Relaxed structures: Fm-3m Pt(100) on P4/nmm PbClF(001)

2 cells of Pt(100) on 1 of PbClF(001), with [010] along [100]; the film is strained by +3.9% and +3.9% in the plane and −6.7% along its normal. The learned potential PET-MAD placed the film on the substrate, for up to three pairs of terminations. DFT then relaxed up to 6 Å on each side of the interface, with the rest of the substrate held and the rest of the film rigid, and the same atoms of each slab alone.

The slab of P4/nmm PbClF(001) alone (6 Cl, 6 F and 6 Pb atoms), relaxed in r2SCAN+rVV10:
18
Lattice="4.0876 0 0 0 4.0876 0 0 0 33.6" pbc="T T F"
Cl 2.05 0.005 7.003
Pb 4.081 2.035 8.088
F 0.001 0.006 9.585
F 2.046 2.047 9.581
Pb 2.044 0.002 11.067
Cl 0 2.044 12.134
Cl 2.044 0 14.275
Pb 0 2.044 15.32
F 0 0 16.801
F 2.044 2.044 16.801
Pb 2.044 0 18.283
Cl 0 2.044 19.328
Cl 2.044 0 21.469
Pb 4.086 2.043 22.523
F 4.085 0.001 24.002
F 2.043 2.044 24.002
Pb 2.044 4.086 25.478
Cl 4.084 2.045 26.557

The strained slab of Fm-3m Pt(100) alone (12 Pt atoms), relaxed in r2SCAN+rVV10:
12
Lattice="4.0876 0 0 0 4.0876 0 0 0 22.4" pbc="T T F"
Pt 0.502 1.93 6.727
Pt 2.545 3.973 6.727
Pt 2.545 1.929 8.5
Pt 0.501 3.973 8.5
Pt 0.501 1.929 10.304
Pt 2.545 3.973 10.304
Pt 2.545 1.929 12.12
Pt 0.501 3.973 12.12
Pt 0.504 1.93 13.956
Pt 2.548 3.973 13.956
Pt 2.548 1.931 15.743
Pt 0.504 3.975 15.743
